Relaxed structures: I-42d CuInTe2(103) on Fd-3m Si(100)

2 cells of CuInTe2(103) on 9 of Si(100), with [3-1-1] along [011]; the film is strained by +0.5% and −4.9% in the plane and +2.1% along its normal. The learned potential PET-MAD placed the film on the substrate, for up to three pairs of terminations. DFT then relaxed up to 6 Å on each side of the interface, with the rest of the substrate held and the rest of the film rigid, and the same atoms of each slab alone.

The interface (28 Cu, 18 H, 28 In, 153 Si and 56 Te atoms), relaxed in r2SCAN+rVV10:
283
Lattice="-11.5209 0 0 -3.8403 -11.5209 0 0 0 61.44" pbc="T T F"
H -13.438 -9.861 6.667
H -9.598 -9.861 6.667
H -5.758 -9.861 6.667
H -13.438 -6.021 6.667
H -9.598 -6.021 6.667
H -5.758 -6.021 6.667
H -9.598 -2.181 6.667
H -5.758 -2.181 6.667
H -1.918 -2.181 6.667
H -13.447 -7.83 7.816
H -9.606 -7.83 7.816
H -5.766 -7.83 7.816
H -9.606 -3.99 7.816
H -5.766 -3.99 7.816
H -1.926 -3.99 7.816
H -9.606 -0.15 7.816
H -5.766 -0.15 7.816
H -1.926 -0.15 7.816
Si -13.441 -9.298 8.04
Si -9.601 -9.298 8.04
Si -5.761 -9.298 8.04
Si -9.601 -5.457 8.04
Si -5.761 -5.457 8.04
Si -1.92 -5.457 8.04
Si -9.601 -1.617 8.04
Si -5.761 -1.617 8.04
Si -1.92 -1.617 8.04
Si -11.522 -9.625 9.331
Si -7.682 -9.625 9.331
Si -3.842 -9.625 9.331
Si -11.522 -5.785 9.331
Si -7.682 -5.785 9.331
Si -3.842 -5.785 9.331
Si -11.522 -1.945 9.331
Si -7.682 -1.945 9.331
Si -3.842 -1.945 9.331
Si -11.521 -7.703 10.688
Si -7.68 -7.703 10.688
Si -3.84 -7.703 10.688
Si -11.521 -3.863 10.688
Si -7.68 -3.863 10.688
Si -3.84 -3.863 10.688
Si -11.521 -0.022 10.688
Si -7.68 -0.022 10.688
Si -3.84 -0.022 10.688
Si -13.441 -11.519 12.044
Si -9.601 -11.519 12.044
Si -5.761 -11.519 12.044
Si -13.441 -7.679 12.044
Si -9.601 -7.679 12.044
Si -5.761 -7.679 12.044
Si -9.601 -3.838 12.044
Si -5.761 -3.838 12.044
Si -1.921 -3.838 12.044
Si -13.441 -9.601 13.399
Si -9.601 -9.601 13.399
Si -5.76 -9.601 13.399
Si -9.601 -5.76 13.399
Si -5.76 -5.76 13.399
Si -1.92 -5.76 13.399
Si -9.601 -1.92 13.399
Si -5.76 -1.92 13.399
Si -1.92 -1.92 13.399
Si -11.521 -9.601 14.756
Si -7.681 -9.601 14.756
Si -3.84 -9.601 14.756
Si -11.521 -5.76 14.756
Si -7.681 -5.76 14.756
Si -3.84 -5.76 14.756
Si -11.521 -1.92 14.756
Si -7.681 -1.92 14.756
Si -3.84 -1.92 14.756
Si -11.521 -7.681 16.114
Si -7.681 -7.681 16.114
Si -3.84 -7.681 16.114
Si -11.521 -3.84 16.114
Si -7.681 -3.84 16.114
Si -3.84 -3.84 16.114
Si -7.681 0 16.114
Si -3.84 0 16.114
Si 0 0 16.114
Si -13.441 -7.681 17.472
Si -9.601 -7.681 17.472
Si -5.76 -7.681 17.472
Si -9.601 -3.84 17.472
Si -5.76 -3.84 17.472
Si -1.92 -3.84 17.472
Si -9.601 0 17.472
Si -5.76 0 17.472
Si -1.92 0 17.472
Si -13.441 -9.601 18.829
Si -9.601 -9.601 18.829
Si -5.76 -9.601 18.829
Si -9.601 -5.76 18.829
Si -5.76 -5.76 18.829
Si -1.92 -5.76 18.829
Si -9.601 -1.92 18.829
Si -5.76 -1.92 18.829
Si -1.92 -1.92 18.829
Si -11.521 -9.601 20.187
Si -7.681 -9.601 20.187
Si -3.84 -9.601 20.187
Si -11.521 -5.76 20.187
Si -7.681 -5.76 20.187
Si -3.84 -5.76 20.187
Si -11.521 -1.92 20.187
Si -7.681 -1.92 20.187
Si -3.84 -1.92 20.187
Si -11.521 -7.681 21.545
Si -7.681 -7.681 21.545
Si -3.84 -7.681 21.545
Si -11.521 -3.84 21.545
Si -7.681 -3.84 21.545
Si -3.84 -3.84 21.545
Si -7.681 0 21.545
Si -3.84 0 21.545
Si 0 0 21.545
Si -13.441 -7.681 22.903
Si -9.601 -7.681 22.903
Si -5.76 -7.681 22.903
Si -9.601 -3.84 22.903
Si -5.76 -3.84 22.903
Si -1.92 -3.84 22.903
Si -9.601 0 22.903
Si -5.76 0 22.903
Si -1.92 0 22.903
Si -13.441 -9.601 24.261
Si -9.601 -9.601 24.261
Si -5.76 -9.601 24.261
Si -9.601 -5.76 24.261
Si -5.76 -5.76 24.261
Si -1.92 -5.76 24.261
Si -9.601 -1.92 24.261
Si -5.76 -1.92 24.261
Si -1.92 -1.92 24.261
Si -11.523 -9.68 25.63
Si -7.671 -9.642 25.633
Si -3.833 -9.554 25.615
Si -11.532 -5.834 25.582
Si -7.685 -5.789 25.607
Si -3.841 -5.689 25.616
Si -11.535 -1.914 25.603
Si -7.677 -1.913 25.641
Si -3.829 -1.895 25.657
Si -11.52 -7.764 26.949
Si -11.645 -3.9 26.855
Si -7.715 -3.866 26.933
Si -15.301 -11.485 26.951
Si -7.664 -7.722 26.955
Si -3.854 -7.598 26.95
Si -3.865 -3.797 27.036
Si -7.589 -11.513 27.085
Si -7.615 -0.031 27.096
Si -9.733 -3.905 28.131
Si -9.587 -7.741 28.296
Si -5.762 -7.662 28.343
Si -13.444 -7.615 28.276
Si -5.831 -3.873 28.329
Si -5.617 -11.482 28.421
Si -1.925 -3.849 28.396
Si -9.598 -0.024 28.429
Si -5.649 -0.119 28.478
Si -9.697 -5.774 29.525
Si -10.283 -2.049 29.479
Si -13.816 -9.507 29.587
Si -1.189 -1.924 29.591
Si -5.312 -9.527 29.728
Si -13.184 -5.789 29.741
Si -6.102 -5.774 29.697
Si -9.337 -9.548 29.811
Si -6.175 -2.11 29.796
Cu -6.5 -0.02 30.702
Cu -7.97 -5.319 30.938
Cu -11.345 -5.344 31.07
Te -11.669 -9.344 31.178
Te -3.845 -6.24 31.242
Cu -3.734 -8.947 31.294
In -7.226 -9.117 31.608
Te -9.473 -3.185 31.603
In -4.633 -2.728 31.84
Te -1.904 -1.974 32.03
Te -7.871 -6.657 33.079
Te -5.995 -0.506 33.14
In -10.558 -7.387 33.197
Te -14.515 -10.65 33.336
In -8.693 -1.16 33.302
Te -12.389 -5.301 33.46
Cu -3.187 -6.144 34.005
Cu -1.228 -0.457 34.005
Te -6.746 -10.119 34.361
Te -4.841 -4.271 34.356
Cu -7.182 -4.991 34.982
Cu -9.054 -10.682 35.113
Te -8.738 -3.026 35.474
Te -10.719 -8.87 35.559
In -13.372 -9.731 35.751
In -11.357 -3.959 35.759
Te -3.353 -7.475 36.232
Te -1.433 -1.714 36.232
In -5.876 -8.627 36.634
In -3.956 -2.866 36.634
Te -7.635 -6.513 36.986
Te -5.715 -0.752 36.986
Cu -9.924 -7.521 37.531
Cu -8.004 -1.761 37.531
Te -13.514 -11.43 37.979
Te -11.594 -5.67 37.979
Cu -2.485 -6.41 38.394
Cu -0.565 -0.649 38.394
Te -5.823 -10.158 38.985
Te -3.903 -4.397 38.985
In -8.461 -11.064 39.27
In -6.541 -5.303 39.27
Te -9.997 -8.805 39.747
Te -8.077 -3.045 39.747
In -12.52 -9.957 40.149
In -10.6 -4.196 40.149
Te -2.758 -7.843 40.501
Te -0.838 -2.083 40.501
Cu -5.048 -8.851 41.046
Cu -3.127 -3.091 41.046
Te -6.717 -7 41.495
Te -4.797 -1.239 41.495
Cu -9.129 -7.74 41.909
Cu -7.209 -1.979 41.909
Te -12.467 -11.488 42.5
Te -10.547 -5.728 42.5
In -13.184 -6.633 42.785
In -11.264 -0.873 42.785
Te -5.121 -10.135 43.263
Te -3.2 -4.375 43.263
In -7.643 -11.287 43.665
In -5.723 -5.526 43.665
Te -9.402 -9.173 44.017
Te -7.482 -3.413 44.017
Cu -11.691 -10.181 44.562
Cu -9.771 -4.421 44.562
Te -13.361 -8.33 45.01
Te -11.441 -2.569 45.01
Cu -4.252 -9.07 45.424
Cu -2.332 -3.309 45.424
Te -5.67 -7.058 46.016
Te -3.75 -1.297 46.016
In -8.308 -7.963 46.301
In -6.388 -2.203 46.301
Te -11.764 -11.465 46.778
Te -9.844 -5.705 46.778
In -12.367 -6.856 47.18
In -10.447 -1.096 47.18
Te -4.525 -10.503 47.532
Te -2.605 -4.743 47.532
Cu -6.815 -11.512 48.077
Cu -4.894 -5.751 48.077
Te -8.484 -9.66 48.525
Te -6.564 -3.9 48.525
Cu -10.896 -10.4 48.94
Cu -8.976 -4.639 48.94
Te -12.354 -8.389 49.544
Te -10.434 -2.629 49.544
In -3.473 -9.31 49.808
In -1.552 -3.549 49.808
Te -4.939 -6.998 50.306
Te -3.019 -1.237 50.306
In -7.425 -8.189 50.706
In -5.505 -2.429 50.706
Te -9.388 -6.188 50.951
Te -7.468 -0.427 50.951
Cu -11.633 -7.231 51.755
Cu -9.713 -1.471 51.755
Te -3.697 -10.994 52.035
Te -1.777 -5.234 52.035
In -10.17 -10.063 52.614
Cu -4.221 -6.015 52.624
In -8.25 -4.303 52.614
Cu -2.301 -0.255 52.624
Te -7.512 -9.572 53.126
Te -5.592 -3.811 53.126
In -14.469 -8.849 53.669
In -12.549 -3.089 53.669
Te -11.747 -8.358 54.087
Te -9.827 -2.598 54.087
Te -4.687 -7.243 54.818
Te -2.767 -1.482 54.818

The strained slab of I-42d CuInTe2(103) alone (28 Cu, 28 In and 56 Te atoms), relaxed in r2SCAN+rVV10:
112
Lattice="-11.5209 0 0 -3.8403 -11.5209 0 0 0 38.4" pbc="T T F"
Te -11.739 -8.19 7.009
Te -9.819 -2.432 7.01
Te -3.877 -7.363 8.126
Te -1.958 -1.601 8.125
Cu -11.232 -10.229 8.158
Cu -9.316 -4.471 8.161
Cu -13.618 -9.18 8.428
Cu -11.7 -3.42 8.428
In -6.198 -8.094 9.236
In -4.277 -2.332 9.236
Te -8.353 -6.315 9.429
Te -6.433 -0.553 9.427
In -10.926 -7.512 9.58
In -9.006 -1.751 9.579
Te -14.429 -10.98 10.021
Te -12.509 -5.221 10.022
Cu -3.343 -6.369 10.432
Cu -1.423 -0.609 10.431
Te -6.874 -10.165 10.98
Te -4.954 -4.404 10.979
Cu -9.302 -10.86 11.467
Cu -7.381 -5.099 11.468
Te -10.769 -8.874 12.033
Te -8.848 -3.113 12.032
In -13.39 -9.795 12.319
In -11.469 -4.034 12.32
Te -3.412 -7.522 12.785
Te -1.492 -1.761 12.785
In -5.934 -8.674 13.187
In -4.014 -2.913 13.187
Te -7.693 -6.56 13.539
Te -5.773 -0.799 13.539
Cu -9.983 -7.568 14.084
Cu -8.063 -1.808 14.084
Te -13.572 -11.477 14.533
Te -11.652 -5.717 14.533
Cu -2.543 -6.456 14.947
Cu -0.623 -0.696 14.947
Te -5.881 -10.205 15.538
Te -3.961 -4.444 15.538
In -8.519 -11.111 15.823
In -6.599 -5.35 15.823
Te -10.056 -8.852 16.3
Te -8.136 -3.091 16.3
In -12.578 -10.004 16.703
In -10.658 -4.243 16.703
Te -2.816 -7.89 17.055
Te -0.896 -2.129 17.055
Cu -5.106 -8.898 17.6
Cu -3.186 -3.138 17.6
Te -6.775 -7.047 18.048
Te -4.855 -1.286 18.048
Cu -9.187 -7.787 18.462
Cu -7.267 -2.026 18.462
Te -10.605 -5.774 19.054
Te -8.685 -0.014 19.054
In -13.243 -6.68 19.339
In -11.323 -0.92 19.339
Te -5.179 -10.182 19.816
Te -3.259 -4.422 19.816
In -7.701 -11.334 20.218
In -5.781 -5.573 20.218
Te -9.46 -9.22 20.57
Te -7.54 -3.459 20.57
Cu -11.75 -10.228 21.115
Cu -9.83 -4.468 21.115
Te -13.419 -8.377 21.563
Te -11.499 -2.616 21.563
Cu -4.31 -9.117 21.978
Cu -2.39 -3.356 21.978
Te -5.728 -7.104 22.569
Te -3.808 -1.344 22.569
In -8.366 -8.01 22.854
In -6.446 -2.25 22.854
Te -11.823 -11.512 23.331
Te -9.903 -5.752 23.331
In -12.425 -6.903 23.733
In -10.505 -1.143 23.733
Te -4.583 -10.55 24.085
Te -2.663 -4.79 24.085
Cu -4.953 -5.798 24.63
Cu -3.033 -0.038 24.63
Te -8.542 -9.707 25.079
Te -6.622 -3.946 25.079
Cu -10.954 -10.447 25.493
Cu -9.034 -4.686 25.493
Te -12.412 -8.436 26.097
Te -10.492 -2.676 26.097
In -3.531 -9.357 26.361
In -1.611 -3.596 26.361
Te -4.997 -7.045 26.859
Te -3.077 -1.284 26.859
In -7.483 -8.236 27.26
In -5.563 -2.475 27.26
Te -9.447 -6.235 27.504
Te -7.527 -0.474 27.504
Cu -11.691 -7.278 28.309
Cu -9.771 -1.518 28.309
Te -3.756 -11.041 28.588
Te -1.835 -5.281 28.588
In -10.229 -10.11 29.167
Cu -4.28 -6.062 29.177
In -8.308 -4.349 29.167
Cu -2.36 -0.302 29.177
Te -7.571 -9.619 29.68
Te -5.65 -3.858 29.68
In -3.007 -8.896 30.222
In -1.087 -3.135 30.222
Te -11.806 -8.405 30.64
Te -9.885 -2.645 30.64
Te -4.745 -7.29 31.371
Te -2.825 -1.529 31.371

The interface (28 Cu, 18 H, 28 In, 153 Si and 56 Te atoms), relaxed in r2SCAN+rVV10:
283
Lattice="-11.5209 0 0 -3.8403 -11.5209 0 0 0 61.44" pbc="T T F"
H -13.438 -9.861 6.551
H -9.598 -9.861 6.551
H -5.758 -9.861 6.551
H -13.438 -6.021 6.551
H -9.598 -6.021 6.551
H -5.758 -6.021 6.551
H -9.598 -2.181 6.551
H -5.758 -2.181 6.551
H -1.918 -2.181 6.551
H -13.447 -7.83 7.701
H -9.606 -7.83 7.701
H -5.766 -7.83 7.701
H -9.606 -3.99 7.701
H -5.766 -3.99 7.701
H -1.926 -3.99 7.701
H -9.606 -0.15 7.701
H -5.766 -0.15 7.701
H -1.926 -0.15 7.701
Si -13.441 -9.298 7.925
Si -9.601 -9.298 7.925
Si -5.761 -9.298 7.925
Si -9.601 -5.457 7.925
Si -5.761 -5.457 7.925
Si -1.92 -5.457 7.925
Si -9.601 -1.617 7.925
Si -5.761 -1.617 7.925
Si -1.92 -1.617 7.925
Si -11.522 -9.625 9.216
Si -7.682 -9.625 9.216
Si -3.842 -9.625 9.216
Si -11.522 -5.785 9.216
Si -7.682 -5.785 9.216
Si -3.842 -5.785 9.216
Si -11.522 -1.945 9.216
Si -7.682 -1.945 9.216
Si -3.842 -1.945 9.216
Si -11.521 -7.703 10.572
Si -7.68 -7.703 10.572
Si -3.84 -7.703 10.572
Si -11.521 -3.863 10.572
Si -7.68 -3.863 10.572
Si -3.84 -3.863 10.572
Si -11.521 -0.022 10.572
Si -7.68 -0.022 10.572
Si -3.84 -0.022 10.572
Si -13.441 -11.519 11.928
Si -9.601 -11.519 11.928
Si -5.761 -11.519 11.928
Si -13.441 -7.679 11.928
Si -9.601 -7.679 11.928
Si -5.761 -7.679 11.928
Si -9.601 -3.838 11.928
Si -5.761 -3.838 11.928
Si -1.921 -3.838 11.928
Si -13.441 -9.601 13.283
Si -9.601 -9.601 13.283
Si -5.76 -9.601 13.283
Si -9.601 -5.76 13.283
Si -5.76 -5.76 13.283
Si -1.92 -5.76 13.283
Si -9.601 -1.92 13.283
Si -5.76 -1.92 13.283
Si -1.92 -1.92 13.283
Si -11.521 -9.601 14.641
Si -7.681 -9.601 14.641
Si -3.84 -9.601 14.641
Si -11.521 -5.76 14.641
Si -7.681 -5.76 14.641
Si -3.84 -5.76 14.641
Si -11.521 -1.92 14.641
Si -7.681 -1.92 14.641
Si -3.84 -1.92 14.641
Si -11.521 -7.681 15.999
Si -7.681 -7.681 15.999
Si -3.84 -7.681 15.999
Si -11.521 -3.84 15.999
Si -7.681 -3.84 15.999
Si -3.84 -3.84 15.999
Si -7.681 0 15.999
Si -3.84 0 15.999
Si 0 0 15.999
Si -13.441 -7.681 17.356
Si -9.601 -7.681 17.356
Si -5.76 -7.681 17.356
Si -9.601 -3.84 17.356
Si -5.76 -3.84 17.356
Si -1.92 -3.84 17.356
Si -9.601 0 17.356
Si -5.76 0 17.356
Si -1.92 0 17.356
Si -13.441 -9.601 18.714
Si -9.601 -9.601 18.714
Si -5.76 -9.601 18.714
Si -9.601 -5.76 18.714
Si -5.76 -5.76 18.714
Si -1.92 -5.76 18.714
Si -9.601 -1.92 18.714
Si -5.76 -1.92 18.714
Si -1.92 -1.92 18.714
Si -11.521 -9.601 20.072
Si -7.681 -9.601 20.072
Si -3.84 -9.601 20.072
Si -11.521 -5.76 20.072
Si -7.681 -5.76 20.072
Si -3.84 -5.76 20.072
Si -11.521 -1.92 20.072
Si -7.681 -1.92 20.072
Si -3.84 -1.92 20.072
Si -11.521 -7.681 21.43
Si -7.681 -7.681 21.43
Si -3.84 -7.681 21.43
Si -11.521 -3.84 21.43
Si -7.681 -3.84 21.43
Si -3.84 -3.84 21.43
Si -7.681 0 21.43
Si -3.84 0 21.43
Si 0 0 21.43
Si -13.441 -7.681 22.787
Si -9.601 -7.681 22.787
Si -5.76 -7.681 22.787
Si -9.601 -3.84 22.787
Si -5.76 -3.84 22.787
Si -1.92 -3.84 22.787
Si -9.601 0 22.787
Si -5.76 0 22.787
Si -1.92 0 22.787
Si -13.441 -9.601 24.145
Si -9.601 -9.601 24.145
Si -5.76 -9.601 24.145
Si -9.601 -5.76 24.145
Si -5.76 -5.76 24.145
Si -1.92 -5.76 24.145
Si -9.601 -1.92 24.145
Si -5.76 -1.92 24.145
Si -1.92 -1.92 24.145
Si -3.829 -5.764 25.449
Si -3.836 -1.846 25.445
Si -3.845 -9.668 25.508
Si -11.544 -9.618 25.544
Si -7.666 -9.497 25.485
Si -7.674 -5.738 25.509
Si -11.523 -2.018 25.459
Si -11.534 -5.786 25.593
Si -7.689 -1.913 25.554
Si -3.795 -3.789 26.698
Si -7.666 -11.42 26.767
Si -3.849 -7.692 26.782
Si -11.523 -0.156 26.808
Si -7.691 -7.611 26.923
Si -7.662 -3.852 26.901
Si -11.58 -11.518 26.959
Si -11.597 -7.748 26.978
Si -11.509 -3.825 26.959
Si -5.632 -3.77 28.104
Si -1.925 -0.065 28.134
Si -9.534 -11.462 28.16
Si -5.707 -7.604 28.212
Si -2.01 -3.831 28.221
Si -13.597 -7.744 28.325
Si -9.632 -7.641 28.292
Si -9.554 -3.863 28.311
Si -9.727 -0.095 28.326
Si -5.273 -9.631 29.287
Si -5.003 -5.641 29.372
Si -5.051 -1.856 29.35
Si -14.343 -9.724 29.489
Si -2.591 -5.751 29.498
Si -2.665 -1.901 29.495
Si -9.364 -9.577 29.593
Si -10.012 -5.771 29.63
Si -9.181 -1.97 29.725
Te -7.182 -10.011 31.009
In -6.909 -1.304 30.999
In -12.211 -5.244 31.241
In -8.449 -5.265 31.541
Te -5.74 -4.872 31.641
Te -10.833 -9.74 31.734
Te -10.175 -2.931 31.923
In -13.814 -9.901 31.99
Te -2.296 -2.524 32.077
Te -4.123 -7.841 32.458
Cu -6.413 -8.732 33.116
Cu -4.483 -3.149 33.081
Te -8.306 -7.125 33.624
Te -6.437 -1.665 33.725
Cu -10.678 -8.007 33.805
Cu -8.921 -2.086 34.002
Te -12.018 -5.829 34.108
Te -14.056 -11.483 34.343
In -1.326 -1.066 34.492
In -3.047 -6.764 34.734
Te -6.652 -10.293 35.133
Te -4.626 -4.553 35.239
In -9.211 -11.372 35.568
In -7.212 -5.579 35.632
Te -11.045 -9.331 35.938
Te -9.124 -3.598 35.998
Cu -13.307 -10.306 36.463
Cu -11.387 -4.545 36.463
Te -3.456 -8.454 36.912
Te -1.536 -2.694 36.912
Cu -5.868 -9.194 37.326
Cu -3.948 -3.433 37.326
Te -7.286 -7.182 37.917
Te -5.366 -1.421 37.917
In -9.924 -8.087 38.202
In -8.003 -2.327 38.202
Te -11.46 -5.829 38.679
Te -9.54 -0.068 38.679
In -2.462 -6.981 39.082
In -0.542 -1.22 39.082
Te -6.141 -10.627 39.434
Te -4.221 -4.867 39.434
Cu -6.51 -5.875 39.979
Cu -4.59 -0.115 39.979
Te -10.1 -9.784 40.427
Te -8.18 -4.024 40.427
Cu -12.512 -10.524 40.841
Cu -10.592 -4.763 40.841
Te -13.93 -8.512 41.433
Te -12.01 -2.751 41.433
In -5.047 -9.418 41.718
In -3.127 -3.657 41.718
Te -6.583 -7.159 42.195
Te -4.663 -1.399 42.195
In -9.106 -8.311 42.597
In -7.186 -2.55 42.597
Te -10.865 -6.197 42.949
Te -8.945 -0.436 42.949
Cu -13.154 -7.205 43.494
Cu -11.234 -1.445 43.494
Te -5.223 -11.114 43.942
Te -3.303 -5.354 43.942
Cu -5.715 -6.093 44.357
Cu -3.795 -0.333 44.357
Te -9.053 -9.842 44.948
Te -7.133 -4.081 44.948
In -11.691 -10.748 45.233
In -9.771 -4.987 45.233
Te -13.227 -8.489 45.71
Te -11.307 -2.729 45.71
In -4.229 -9.641 46.112
In -2.309 -3.88 46.112
Te -5.988 -7.527 46.465
Te -4.068 -1.766 46.465
Cu -8.277 -8.535 47.01
Cu -6.357 -2.775 47.01
Te -9.947 -6.684 47.458
Te -8.027 -0.923 47.458
Cu -12.359 -7.424 47.872
Cu -10.439 -1.663 47.872
Te -4.176 -11.172 48.464
Te -2.256 -5.411 48.464
In -4.894 -6.317 48.748
In -2.973 -0.557 48.748
Te -8.351 -9.819 49.226
Te -6.43 -4.059 49.226
In -10.881 -10.992 49.63
In -8.961 -5.232 49.63
Te -12.606 -8.847 49.98
Te -10.686 -3.086 49.98
Cu -3.41 -9.745 50.455
Cu -1.49 -3.985 50.455
Te -5.195 -7.994 50.984
Te -3.275 -2.233 50.984
Cu -7.588 -9.002 51.6
Cu -5.668 -3.241 51.6
Te -8.952 -6.76 51.964
Te -7.032 -1 51.964
In -11.574 -7.775 52.376
In -9.654 -2.014 52.376
Te -15.116 -11.227 52.533
Te -13.196 -5.467 52.533
In -4.466 -5.82 52.553
In -2.546 -0.06 52.553
Cu -10.34 -10.626 53.549
Cu -8.42 -4.866 53.549
Cu -13.562 -10.021 53.965
Te -7.928 -9.946 53.99
Cu -11.642 -4.261 53.965
Te -6.008 -4.185 53.99
Te -11.642 -8.916 54.903
Te -9.722 -3.156 54.903

The strained slab of I-42d CuInTe2(103) alone (28 Cu, 28 In and 56 Te atoms), relaxed in r2SCAN+rVV10:
112
Lattice="-11.5209 0 0 -3.8403 -11.5209 0 0 0 38.4" pbc="T T F"
Te -7.171 -10.195 7.071
Te -5.251 -4.435 7.071
Te -11.546 -8.855 7.864
Te -9.626 -3.095 7.864
In -9.507 -10.719 8.166
In -7.587 -4.958 8.166
Te -4.299 -7.88 8.736
Te -2.379 -2.12 8.736
In -13.837 -9.718 9.12
In -11.917 -3.957 9.12
Cu -6.559 -9.044 9.256
Cu -4.639 -3.283 9.256
Te -8.235 -7.12 9.809
Te -6.315 -1.359 9.809
Cu -10.669 -7.974 10.127
Cu -8.749 -2.213 10.127
Te -12.105 -5.996 10.937
Te -10.185 -0.236 10.937
In -3.34 -6.725 11.105
In -1.42 -0.965 11.105
Te -6.719 -10.191 11.587
Te -4.799 -4.431 11.587
In -9.214 -11.429 12.016
In -7.293 -5.668 12.016
Te -10.991 -9.314 12.339
Te -9.07 -3.553 12.339
Cu -13.311 -10.287 12.905
Cu -11.39 -4.527 12.905
Te -3.459 -8.435 13.354
Te -1.539 -2.675 13.354
Cu -5.871 -9.175 13.768
Cu -3.951 -3.415 13.768
Te -7.289 -7.163 14.359
Te -5.369 -1.403 14.359
In -9.927 -8.069 14.644
In -8.007 -2.308 14.644
Te -11.463 -5.81 15.121
Te -9.543 -0.05 15.121
In -2.465 -6.962 15.524
In -0.545 -1.202 15.524
Te -6.144 -10.609 15.876
Te -4.224 -4.848 15.876
Cu -6.513 -5.857 16.421
Cu -4.593 -0.096 16.421
Te -10.103 -9.765 16.869
Te -8.183 -4.005 16.869
Cu -12.515 -10.505 17.283
Cu -10.595 -4.745 17.283
Te -13.933 -8.493 17.875
Te -12.013 -2.733 17.875
In -5.05 -9.399 18.16
In -3.13 -3.638 18.16
Te -6.586 -7.14 18.637
Te -4.666 -1.38 18.637
In -9.109 -8.292 19.039
In -7.189 -2.532 19.039
Te -10.868 -6.178 19.391
Te -8.948 -0.418 19.391
Cu -13.158 -7.187 19.936
Cu -11.237 -1.426 19.936
Te -5.226 -11.096 20.384
Te -3.306 -5.335 20.384
Cu -5.718 -6.075 20.799
Cu -3.798 -0.314 20.799
Te -9.056 -9.823 21.39
Te -7.136 -4.063 21.39
In -11.694 -10.729 21.675
In -9.774 -4.968 21.675
Te -13.231 -8.47 22.152
Te -11.31 -2.71 22.152
In -4.232 -9.622 22.555
In -2.312 -3.862 22.555
Te -5.991 -7.508 22.907
Te -4.071 -1.748 22.907
Cu -8.281 -8.517 23.451
Cu -6.36 -2.756 23.451
Te -9.95 -6.665 23.9
Te -8.03 -0.905 23.9
Cu -12.362 -7.405 24.314
Cu -10.442 -1.645 24.314
Te -4.179 -11.153 24.905
Te -2.259 -5.393 24.905
In -4.897 -6.299 25.19
In -2.977 -0.538 25.19
Te -8.354 -9.8 25.668
Te -6.433 -4.04 25.668
In -10.884 -10.973 26.072
In -8.964 -5.213 26.072
Te -12.609 -8.828 26.422
Te -10.689 -3.068 26.422
Cu -3.413 -9.727 26.896
Cu -1.493 -3.966 26.896
Te -5.198 -7.975 27.426
Te -3.278 -2.215 27.426
Cu -7.591 -8.983 28.041
Cu -5.671 -3.223 28.041
Te -8.955 -6.742 28.405
Te -7.035 -0.981 28.405
In -11.577 -7.756 28.817
In -9.657 -1.996 28.817
Te -15.119 -11.209 28.974
In -4.47 -5.802 28.995
Te -13.199 -5.448 28.974
In -2.549 -0.041 28.995
Cu -10.343 -10.607 29.99
Cu -8.423 -4.847 29.99
Cu -13.565 -10.003 30.407
Te -7.931 -9.927 30.432
Cu -11.645 -4.242 30.407
Te -6.011 -4.167 30.432
Te -11.645 -8.898 31.345
Te -9.725 -3.137 31.345
